Relaxed structures: Fm-3m Cu(111) on P21/m In6S7(001)

12 cells of Cu(111) on 2 of In6S7(001), with [01-1] along [010]; the film is strained by +4.4% and +2.6% in the plane and −2.3% along its normal. The learned potential PET-MAD placed the film on the substrate, for up to three pairs of terminations. DFT then relaxed up to 6 Å on each side of the interface, with the rest of the substrate held and the rest of the film rigid, and the same atoms of each slab alone.

The interface (Cu72In48S56), relaxed in r2SCAN+rVV10:
176
Lattice="7.7715 0 0 0 9.1297 0 0 0 60.48" pbc="T T F"
S 2.909 2.043 7.719
S 6.795 2.043 7.719
In 0.966 0.602 8.747
In 4.851 0.602 8.747
S 2.907 8.005 8.945
S 6.793 8.005 8.945
In 2.911 3.387 9.851
In 6.797 3.387 9.851
In 2.91 6.072 10.561
In 6.796 6.072 10.561
S 0.969 2.06 10.868
S 4.854 2.06 10.868
S 0.967 6.822 12.035
S 4.853 6.822 12.035
In 2.925 0.191 12.407
In 6.811 0.191 12.407
S 2.914 3.964 13.415
S 6.8 3.964 13.415
In 0.971 5.416 14.254
In 4.857 5.416 14.254
S 0.971 1.024 14.484
S 4.857 1.024 14.484
In 2.914 2.481 15.48
In 6.8 2.481 15.48
S 2.914 7.007 15.463
S 6.8 7.007 15.463
In 0.971 8.675 16.542
In 4.857 8.675 16.542
S 0.971 4.149 16.558
S 4.857 4.149 16.558
S 2.914 1.002 17.537
S 6.8 1.002 17.537
In 2.914 5.74 17.768
In 6.8 5.74 17.768
S 0.971 7.192 18.607
S 4.857 7.192 18.607
In 0.971 1.531 19.804
In 4.857 1.531 19.804
S 2.914 4.174 19.836
S 6.8 4.174 19.836
In 0.971 5.013 21.251
In 4.857 5.013 21.251
S 2.914 8.974 21.474
S 6.8 8.974 21.474
In 0.971 7.532 22.381
In 4.857 7.532 22.381
S 0.971 2.985 22.904
S 4.857 2.985 22.904
In 2.914 1.302 23.647
In 6.8 1.302 23.647
S 2.914 5.826 24.335
S 6.8 5.826 24.335
S 0.971 8.881 24.529
S 4.857 8.881 24.529
In 0.971 4.276 25.217
In 4.857 4.276 25.217
S 2.914 2.593 25.96
S 6.8 2.593 25.96
In 2.914 7.176 26.482
In 6.8 7.176 26.482
S 0.971 5.734 27.389
S 4.857 5.734 27.389
In 2.914 0.565 27.613
In 6.8 0.565 27.613
S 0.971 1.404 29.028
S 4.857 1.404 29.028
In 2.914 4.047 29.06
In 6.8 4.047 29.06
S 2.914 7.516 30.257
S 6.8 7.516 30.257
In 0.971 8.967 31.096
In 4.857 8.967 31.096
S 0.971 4.576 31.326
S 4.857 4.576 31.326
S 2.914 1.429 32.305
S 6.8 1.429 32.305
In 2.914 6.032 32.322
In 6.8 6.032 32.322
In 0.971 3.097 33.384
In 4.857 3.097 33.384
S 0.971 7.7 33.4
S 4.857 7.7 33.4
S 2.914 4.553 34.379
S 6.8 4.553 34.379
In 2.914 0.162 34.61
In 6.8 0.162 34.61
S 0.971 1.614 35.449
S 4.857 1.614 35.449
In 0.978 5.08 36.6
In 4.863 5.124 36.641
S 2.907 7.639 36.587
S 6.803 7.641 36.588
In 4.854 8.483 37.99
In 0.971 8.39 38.095
S 6.804 3.49 38.547
S 2.889 3.499 38.554
In 0.965 1.895 38.91
In 4.846 1.934 38.922
S 4.846 6.735 39.788
S 0.953 6.751 40.045
In 2.963 5.188 40.607
In 6.719 5.171 40.599
S 0.902 1.265 41.336
S 4.788 1.758 41.408
Cu 0.902 7.184 42.742
Cu 2.262 0.298 42.834
Cu 7.31 0.298 42.834
Cu 3.412 2.804 42.822
Cu 6.158 2.802 42.827
Cu 4.784 4.97 42.841
Cu 4.787 0.149 42.89
Cu 0.899 2.814 42.897
Cu 3.491 7.146 42.913
Cu 6.08 7.146 42.903
Cu 2.199 4.983 43.002
Cu 7.371 4.984 43.011
Cu 0.898 1.146 44.838
Cu 3.485 1.163 44.838
Cu 6.085 1.161 44.839
Cu 2.186 8.004 44.82
Cu 7.382 8.002 44.817
Cu 2.197 3.425 44.91
Cu 4.785 3.424 44.865
Cu 7.372 3.424 44.913
Cu 3.519 5.702 44.925
Cu 6.047 5.704 44.923
Cu 0.901 5.771 44.901
Cu 4.786 7.986 44.883
Cu 0.898 8.768 46.849
Cu 2.185 1.916 46.875
Cu 4.785 1.92 46.865
Cu 7.383 1.915 46.876
Cu 0.899 4.215 46.893
Cu 3.492 4.206 46.897
Cu 6.076 4.207 46.898
Cu 2.204 6.504 46.875
Cu 4.783 6.515 46.9
Cu 7.364 6.502 46.873
Cu 3.488 8.78 46.858
Cu 6.081 8.779 46.858
Cu 2.194 0.436 48.87
Cu 4.784 0.436 48.87
Cu 7.375 0.436 48.87
Cu 0.898 2.718 48.87
Cu 3.489 2.718 48.87
Cu 6.079 2.718 48.87
Cu 2.194 5.001 48.87
Cu 4.784 5.001 48.87
Cu 7.375 5.001 48.87
Cu 0.898 7.283 48.87
Cu 3.489 7.283 48.87
Cu 6.079 7.283 48.87
Cu 0.896 1.212 50.86
Cu 3.486 1.212 50.86
Cu 6.077 1.212 50.86
Cu 2.191 3.494 50.86
Cu 4.782 3.494 50.86
Cu 7.372 3.494 50.86
Cu 0.896 5.777 50.86
Cu 3.486 5.777 50.86
Cu 6.077 5.777 50.86
Cu 2.191 8.059 50.86
Cu 4.782 8.059 50.86
Cu 7.372 8.059 50.86
Cu 2.192 1.989 52.833
Cu 4.782 1.989 52.833
Cu 7.373 1.989 52.833
Cu 0.897 4.271 52.833
Cu 3.487 4.271 52.833
Cu 6.078 4.271 52.833
Cu 2.192 6.554 52.833
Cu 4.782 6.554 52.833
Cu 7.373 6.554 52.833
Cu 0.897 8.836 52.833
Cu 3.487 8.836 52.833
Cu 6.078 8.836 52.833

The strained slab of Fm-3m Cu(111) alone (Cu72), relaxed in r2SCAN+rVV10:
72
Lattice="7.7715 0 0 0 9.1297 0 0 0 23.04" pbc="T T F"
Cu 2.192 0.364 6.545
Cu 4.782 0.364 6.545
Cu 7.373 0.364 6.545
Cu 0.896 2.647 6.544
Cu 3.487 2.647 6.544
Cu 6.077 2.647 6.545
Cu 2.192 4.929 6.544
Cu 4.782 4.929 6.545
Cu 7.372 4.929 6.544
Cu 0.896 7.212 6.545
Cu 3.487 7.212 6.545
Cu 6.077 7.212 6.545
Cu 0.896 1.142 8.517
Cu 3.487 1.142 8.517
Cu 6.077 1.142 8.517
Cu 2.191 3.424 8.518
Cu 4.782 3.424 8.518
Cu 7.373 3.424 8.518
Cu 0.896 5.706 8.517
Cu 3.487 5.706 8.517
Cu 6.077 5.706 8.517
Cu 2.191 7.989 8.518
Cu 4.782 7.989 8.518
Cu 7.372 7.989 8.518
Cu 2.191 1.917 10.521
Cu 4.782 1.917 10.522
Cu 7.373 1.917 10.521
Cu 0.896 4.201 10.521
Cu 3.487 4.2 10.521
Cu 6.077 4.2 10.521
Cu 2.192 6.483 10.521
Cu 4.782 6.483 10.521
Cu 7.372 6.483 10.521
Cu 0.896 8.765 10.521
Cu 3.486 8.766 10.521
Cu 6.077 8.766 10.521
Cu 2.191 0.431 12.516
Cu 4.782 0.431 12.516
Cu 7.372 0.431 12.516
Cu 0.896 2.713 12.516
Cu 3.486 2.713 12.516
Cu 6.077 2.713 12.516
Cu 2.191 4.996 12.516
Cu 4.782 4.996 12.516
Cu 7.372 4.996 12.516
Cu 0.896 7.278 12.516
Cu 3.486 7.278 12.516
Cu 6.077 7.278 12.516
Cu 0.893 1.207 14.505
Cu 3.484 1.207 14.505
Cu 6.074 1.207 14.505
Cu 2.189 3.489 14.505
Cu 4.779 3.489 14.505
Cu 7.37 3.489 14.505
Cu 0.893 5.772 14.505
Cu 3.484 5.772 14.505
Cu 6.074 5.772 14.505
Cu 2.189 8.054 14.505
Cu 4.779 8.054 14.505
Cu 7.37 8.054 14.505
Cu 2.19 1.984 16.479
Cu 4.78 1.984 16.479
Cu 7.371 1.984 16.479
Cu 0.894 4.266 16.479
Cu 3.485 4.266 16.479
Cu 6.075 4.266 16.479
Cu 2.19 6.549 16.479
Cu 4.78 6.549 16.479
Cu 7.371 6.549 16.479
Cu 0.894 8.831 16.479
Cu 3.485 8.831 16.479
Cu 6.075 8.831 16.479
